Relaxed structures: Fm-3m Au(110) on I-42d AgInS2(110)

4 cells of Au(110) on 1 of AgInS2(110), with [1-11] along [1-11]; the film is strained by +1.1% and −3.5% in the plane and +1.6% along its normal. The learned potential PET-MAD placed the film on the substrate, for up to three pairs of terminations. DFT then relaxed up to 6 Å on each side of the interface, with the rest of the substrate held and the rest of the film rigid, and the same atoms of each slab alone.

The interface (Ag11Au32In11S22), relaxed in r2SCAN+rVV10:
76
Lattice="6.9847 0 0 -2.0399 6.6801 0 0 0 48" pbc="T T F"
S 2.33 0.765 7.281
S 4.901 4.124 7.795
Ag 2.694 2.942 8.33
In -1.606 6.461 8.292
Ag 3.2 0.148 9.556
S 5.764 0.765 9.807
In 5.97 3.222 9.812
S 1.252 4.226 9.922
S 4.822 4.103 11.843
S 2.403 0.873 11.904
In 2.472 3.355 11.891
Ag -2.015 6.637 11.91
S 1.37 4.209 13.924
In 3.492 0 13.967
S 5.831 0.801 14.009
Ag -1.02 3.34 13.967
In 0 0 16.045
S 2.339 0.801 16.002
Ag 2.472 3.34 16.045
S 4.862 4.209 16.087
Ag 3.492 0 18.122
S 5.882 0.869 18.08
In -1.02 3.34 18.122
S 1.319 4.141 18.165
Ag 0 0 20.2
S 2.39 0.869 20.243
In 2.472 3.34 20.2
S 4.811 4.141 20.158
S 1.37 4.209 22.236
In 3.492 0 22.278
S 5.831 0.801 22.321
Ag -1.02 3.34 22.278
S 2.283 0.875 24.246
S 4.812 4.2 24.346
In 4.919 6.669 24.379
Ag 2.383 3.412 24.471
Ag 3.587 0.205 26.286
In -0.965 3.332 26.315
S 5.986 0.873 26.493
S 1.255 4.356 26.504
S 4.683 4.24 28.202
S 2.303 1.083 28.274
In 2.226 3.578 28.684
Ag 0.027 0.034 28.911
Au 2.841 0.447 30.503
Au 5.359 3.831 30.491
Au 0.59 2.223 30.566
Au 2.989 5.477 30.564
Au 5.214 1.319 31.851
Au 2.963 2.994 31.928
Au 0.689 4.664 31.941
Au -1.59 6.343 31.881
Au 2.871 0.476 33.357
Au 5.339 3.811 33.358
Au 0.606 2.135 33.455
Au 3.092 5.505 33.461
Au 5.233 1.32 34.873
Au 2.986 2.977 34.853
Au 0.723 4.65 34.87
Au -1.52 6.315 34.86
Au 2.878 0.474 36.352
Au 0.622 2.144 36.352
Au 5.351 3.814 36.352
Au 3.095 5.484 36.352
Au 5.242 1.307 37.793
Au 2.986 2.977 37.793
Au 0.73 4.647 37.793
Au -1.526 6.317 37.793
Au 2.879 0.469 39.386
Au 0.623 2.139 39.386
Au 5.351 3.809 39.386
Au 3.095 5.479 39.386
Au 5.247 1.303 40.686
Au 2.991 2.973 40.686
Au 0.734 4.643 40.686
Au -1.522 6.313 40.686

The strained slab of Fm-3m Au(110) alone (Au32), relaxed in r2SCAN+rVV10:
32
Lattice="6.9847 0 0 -2.0399 6.6801 0 0 0 24" pbc="T T F"
Au 2.884 0.47 6.94
Au 0.628 2.139 6.94
Au 5.357 3.81 6.94
Au 3.101 5.48 6.94
Au 5.248 1.305 8.232
Au 2.992 2.975 8.232
Au 0.736 4.645 8.232
Au -1.52 6.315 8.232
Au 2.882 0.471 9.814
Au 0.626 2.141 9.814
Au 5.355 3.811 9.814
Au 3.099 5.481 9.814
Au 5.247 1.306 11.233
Au 2.99 2.977 11.233
Au 0.734 4.646 11.233
Au -1.522 6.316 11.233
Au 2.882 0.471 12.755
Au 0.626 2.141 12.755
Au 5.355 3.811 12.755
Au 3.099 5.481 12.755
Au 5.247 1.304 14.195
Au 2.99 2.974 14.195
Au 0.734 4.644 14.195
Au -1.522 6.314 14.195
Au 2.883 0.466 15.789
Au 0.627 2.136 15.789
Au 5.355 3.806 15.789
Au 3.099 5.476 15.789
Au 5.251 1.3 17.088
Au 2.995 2.97 17.088
Au 0.739 4.64 17.088
Au -1.518 6.31 17.088
